Relaxed surfaces of Ca2Ni3O8 (C2/m)

Miller indices refer to the conventional cell with roughly a = 10.9 Å, b = 5.8 Å, c = 4.9 Å, beta = 109.5°. A slab's termination, or an adsorbate's site, needn't be the most stable one. Unless it was free, the lattice is the bulk crystal's, which may come from another functional.

A (310) slab (6 Ca, 9 Ni and 24 O atoms), relaxed in r2SCAN+U:
39
Lattice="4.8753 0 0 -1.8004 10.0125 0 0 0 23.73" pbc="T T F"
O 4.7 0.655 8.139
O -0.667 7.26 8.167
Ni -1.322 8.947 8.336
O 3.353 6.117 8.361
O 2.216 1.772 8.645
Ca 3.138 3.755 8.554
Ni 3.091 0.242 9.052
O 1.952 8.554 9.166
Ca 1.211 6.498 9.412
O 0.146 3.227 9.458
Ni 0.692 1.449 9.629
O -0.293 9.753 9.759
O 2.176 4.525 10.344
O 4.064 0.811 10.521
Ni 0.65 3.865 11.124
O -0.2 5.614 11.057
O 1.261 2.149 11.261
Ca 3.072 8.722 11.337
O 2.15 6.71 11.65
Ni 3.069 5.099 11.876
O 3.987 3.486 12.1
Ca 3.065 1.474 12.415
O 0.002 8.049 12.49
Ni 0.613 6.332 12.628
O 1.462 4.584 12.695
O 2.073 9.384 13.231
O -0.913 5.672 13.408
O 1.555 0.442 13.991
Ni 0.57 8.746 14.123
Ca 0.05 3.698 14.339
O 1.116 6.968 14.295
O 4.189 1.64 14.579
Ni 3.046 9.951 14.697
O -0.954 8.423 15.107
Ca 3 6.439 15.201
Ni 2.59 1.253 15.413
O 2.795 4.082 15.404
O 1.933 2.939 15.57
O 1.439 9.542 15.611

A (310) slab (6 Ca, 9 Ni and 24 O atoms), relaxed in r2SCAN+U:
39
Lattice="4.8753 0 0 -1.8004 10.0125 0 0 0 23.73" pbc="T T F"
O -0.678 7.047 8.008
O 4.621 0.708 8.098
O 3.304 6.05 8.107
Ni -1.317 8.933 8.267
O 2.12 1.638 8.462
Ca 3.086 3.512 8.631
Ni 3.064 0.183 8.992
O 1.966 8.472 9.165
O 0.201 3.258 9.416
Ca 1.214 6.492 9.486
Ni 0.66 1.416 9.59
O -0.354 9.713 9.764
O 2.211 4.575 10.322
O 4.075 0.84 10.543
Ni 0.677 3.871 11.087
O -0.213 5.637 11.06
O 1.349 2.183 11.168
Ca 3.044 8.776 11.352
O 2.134 6.72 11.704
Ni 3.073 5.099 11.877
O 4.012 3.479 12.049
Ca 3.091 1.429 12.403
O -0.079 8.018 12.58
O 1.482 4.564 12.69
Ni 0.592 6.33 12.662
O 2.062 9.366 13.212
O -0.938 5.625 13.431
O 1.617 0.489 13.994
Ni 0.604 8.783 14.16
Ca 0.066 3.701 14.267
O 1.067 6.949 14.332
O 4.173 1.727 14.592
Ni 0.001 0.005 14.763
Ca 3.051 6.682 15.121
O -0.861 8.555 15.282
Ni 2.585 1.255 15.496
O 2.789 4.138 15.593
O 1.518 9.486 15.656
O 1.932 3.111 15.762

A (310) slab (6 Ca, 9 Ni and 24 O atoms, net moment 4 μB), relaxed in r2SCAN+U:
39
Lattice="4.8753 0 0 -1.8004 10.0125 0 0 0 23.73" pbc="T T F"
O 4.623 0.717 6.842
O 3.242 6.071 6.814
O -0.689 7.046 6.86
Ni -1.33 8.918 7.012
O 2.128 1.669 7.232
Ca 3.091 3.56 7.341
Ni 3.063 0.204 7.746
O 1.947 8.5 7.922
O 0.184 3.264 8.163
Ca 1.223 6.499 8.24
Ni 0.659 1.425 8.334
O -0.355 9.731 8.511
O 2.205 4.565 9.066
O 4.072 0.837 9.277
Ni 0.669 3.87 9.832
O -0.216 5.635 9.803
O 1.326 2.177 9.925
Ca 3.057 8.771 10.096
O 2.137 6.718 10.447
Ni 3.068 5.098 10.62
O 4 3.478 10.793
Ca 3.081 1.425 11.142
O -0.065 8.02 11.315
O 1.477 4.561 11.436
Ni 0.592 6.326 11.407
O 2.067 9.357 11.962
O -0.944 5.63 12.173
O 1.62 0.466 12.729
Ni 0.605 8.772 12.906
Ca 0.038 3.697 13
O 1.077 6.932 13.077
O 4.192 1.695 13.314
Ni 3.076 9.993 13.493
Ca 3.048 6.64 13.896
O -0.863 8.529 14.01
Ni 2.595 1.278 14.227
O 1.957 3.152 14.378
O 2.903 4.125 14.43
O 1.517 9.479 14.397

A (310) slab with H added as an adsorbate (6 Ca, 1 H, 9 Ni and 24 O atoms, net moment 5.3 μB), relaxed in r2SCAN+U with the first 12 atoms held:
40
Lattice="4.8753 0 0 -1.8004 10.0125 0 0 0 23.73" pbc="T T F"
O 4.623 0.717 6.842
O 3.242 6.071 6.814
O -0.689 7.046 6.86
Ni -1.33 8.918 7.012
O 2.128 1.669 7.232
Ca 3.091 3.56 7.341
Ni 3.063 0.204 7.746
O 1.947 8.5 7.922
O 0.184 3.264 8.163
Ca 1.223 6.499 8.24
Ni 0.659 1.425 8.334
O -0.355 9.731 8.511
O 2.196 4.599 9.036
O 4.056 0.842 9.282
O -0.245 5.585 9.702
Ni 0.67 3.874 9.811
O 1.338 2.156 9.911
Ca 3.112 8.834 10.1
Ni 3.085 5.075 10.594
O 2.187 6.772 10.585
O 4.002 3.478 10.718
Ca 3.116 1.529 11.202
O 1.479 4.511 11.402
Ni 0.606 6.278 11.467
O -0.097 8.054 11.594
O 2.181 9.451 12.07
O -0.955 5.527 12.156
O 1.629 0.943 12.926
Ca 2.986 7.347 12.932
Ni 0.63 9.075 13.028
Ca 0.232 3.998 13.274
O 4.187 1.969 13.445
Ni 0.076 0.291 13.635
O 1.101 6.27 13.629
O -0.799 8.811 14.152
H 0.603 6.783 14.278
Ni 2.687 1.504 14.403
O 1.57 9.819 14.507
O 2.097 3.266 14.69
O 3.058 4.132 14.902

A (310) slab with H added as an adsorbate (6 Ca, 1 H, 9 Ni and 24 O atoms, net moment 5.1 μB), relaxed in r2SCAN+U with the first 12 atoms held:
40
Lattice="4.8753 0 0 -1.8004 10.0125 0 0 0 23.73" pbc="T T F"
O 4.623 0.717 6.842
O 3.242 6.071 6.814
O -0.689 7.046 6.86
Ni -1.33 8.918 7.012
O 2.128 1.669 7.232
Ca 3.091 3.56 7.341
Ni 3.063 0.204 7.746
O 1.947 8.5 7.922
O 0.184 3.264 8.163
Ca 1.223 6.499 8.24
Ni 0.659 1.425 8.334
O -0.355 9.731 8.511
O 2.196 4.597 9.038
O 4.061 0.844 9.295
O -0.247 5.593 9.704
Ni 0.671 3.877 9.812
O 1.344 2.164 9.909
Ca 3.098 8.846 10.087
Ni 3.082 5.081 10.593
O 2.181 6.779 10.579
O 4.008 3.489 10.743
Ca 3.106 1.532 11.185
O 1.478 4.521 11.398
Ni 0.599 6.289 11.456
O -0.106 8.069 11.588
O 2.169 9.462 12.077
O -0.963 5.549 12.152
O 1.612 0.95 12.937
Ca 2.965 7.355 12.918
Ni 0.617 9.072 13.027
Ca 0.21 3.998 13.23
O 4.183 1.966 13.49
Ni 0.065 0.288 13.648
O 1.091 6.284 13.634
O -0.814 8.805 14.148
H 0.563 6.776 14.275
Ni 2.674 1.495 14.396
O 1.546 9.827 14.514
O 2.065 3.242 14.636
O 3.002 4.133 14.829

A (310) slab with H added as an adsorbate (6 Ca, 1 H, 9 Ni and 24 O atoms, net moment 1 μB), relaxed in r2SCAN+U with the first 12 atoms held:
40
Lattice="4.8753 0 0 -1.8004 10.0125 0 0 0 23.73" pbc="T T F"
O 4.623 0.717 6.842
O 3.242 6.071 6.814
O -0.689 7.046 6.86
Ni -1.33 8.918 7.012
O 2.128 1.669 7.232
Ca 3.091 3.56 7.341
Ni 3.063 0.204 7.746
O 1.947 8.5 7.922
O 0.184 3.264 8.163
Ca 1.223 6.499 8.24
Ni 0.659 1.425 8.334
O -0.355 9.731 8.511
O 2.202 4.589 9.053
O 4.068 0.839 9.284
Ni 0.675 3.864 9.827
O -0.202 5.612 9.791
O 1.345 2.165 9.914
Ca 3.043 8.819 10.069
Ni 3.079 5.066 10.611
O 2.171 6.744 10.554
O 4 3.471 10.737
Ca 3.135 1.47 11.155
O -0.121 7.981 11.31
O 1.47 4.534 11.433
Ni 0.587 6.299 11.421
O -0.927 5.51 12.152
O 2.255 9.314 12.173
O 1.867 0.641 12.922
Ca 3.129 7.322 12.953
Ni 0.67 8.836 13.049
O 4.368 1.819 13.136
O 0.968 6.876 13.147
Ca 0.095 3.88 13.252
Ni 0.209 0.224 13.623
O 2.333 3.461 14.099
Ni 2.771 1.651 14.223
O -0.74 8.761 14.254
O 1.75 9.995 14.775
O 3.196 3.213 15.177
H 1.953 9.758 15.686

A (310) slab with H added as an adsorbate (6 Ca, 1 H, 9 Ni and 24 O atoms, net moment 7 μB), relaxed in r2SCAN+U with the first 12 atoms held:
40
Lattice="4.8753 0 0 -1.8004 10.0125 0 0 0 23.73" pbc="T T F"
O 4.623 0.717 6.842
O 3.242 6.071 6.814
O -0.689 7.046 6.86
Ni -1.33 8.918 7.012
O 2.128 1.669 7.232
Ca 3.091 3.56 7.341
Ni 3.063 0.204 7.746
O 1.947 8.5 7.922
O 0.184 3.264 8.163
Ca 1.223 6.499 8.24
Ni 0.659 1.425 8.334
O -0.355 9.731 8.511
O 2.198 4.598 9.033
O 4.062 0.841 9.302
Ni 0.676 3.87 9.81
O -0.217 5.633 9.768
O 1.355 2.176 9.903
Ca 3.064 8.831 10.078
O 2.157 6.76 10.549
Ni 3.075 5.082 10.588
O 4 3.485 10.719
Ca 3.137 1.508 11.216
O 1.473 4.539 11.403
Ni 0.578 6.277 11.424
O -0.139 7.979 11.43
O -0.95 5.526 12.129
O 2.328 9.34 12.167
O 1.658 0.746 12.827
Ni 0.686 8.872 12.919
Ca 3.1 7.252 13.124
Ca 0.179 3.939 13.24
O 0.981 6.713 13.156
O 4.239 1.924 13.354
Ni 0.099 0.283 13.681
Ni 2.66 1.495 14.328
O -0.741 8.76 14.381
O 2.04 3.336 14.58
O 2.99 4.271 14.601
O 1.639 9.779 14.599
H -0.187 8.975 15.141

A (310) slab with H added as an adsorbate (6 Ca, 1 H, 9 Ni and 24 O atoms, net moment 5 μB), relaxed in r2SCAN+U with the first 12 atoms held:
40
Lattice="4.8753 0 0 -1.8004 10.0125 0 0 0 23.73" pbc="T T F"
O 4.623 0.717 6.842
O 3.242 6.071 6.814
O -0.689 7.046 6.86
Ni -1.33 8.918 7.012
O 2.128 1.669 7.232
Ca 3.091 3.56 7.341
Ni 3.063 0.204 7.746
O 1.947 8.5 7.922
O 0.184 3.264 8.163
Ca 1.223 6.499 8.24
Ni 0.659 1.425 8.334
O -0.355 9.731 8.511
O 2.241 4.592 9.057
O 4.052 0.865 9.302
Ni 0.721 3.857 9.835
O -0.152 5.619 9.818
O 1.362 2.154 9.887
Ca 3.022 8.868 10.059
Ni 3.12 5.049 10.623
O 2.216 6.756 10.58
O 4.061 3.45 10.776
Ca 3.041 1.49 11.182
O 1.594 4.392 11.428
Ni 0.577 6.378 11.436
O -0.229 8.309 11.498
O 2.088 9.363 12.135
O -0.903 5.523 12.174
O 1.567 0.685 12.905
Ca 3.055 7.291 12.913
Ni 0.571 8.939 13.033
Ca 0.126 3.803 13.071
O 0.912 7.093 13.197
O 4.115 1.846 13.377
Ni 4.828 0.22 13.678
O -0.887 8.71 14.319
Ni 2.554 1.475 14.389
O 2.877 4.216 14.498
O 1.919 3.297 14.587
O 1.477 9.69 14.567
H -0.379 8.868 15.125
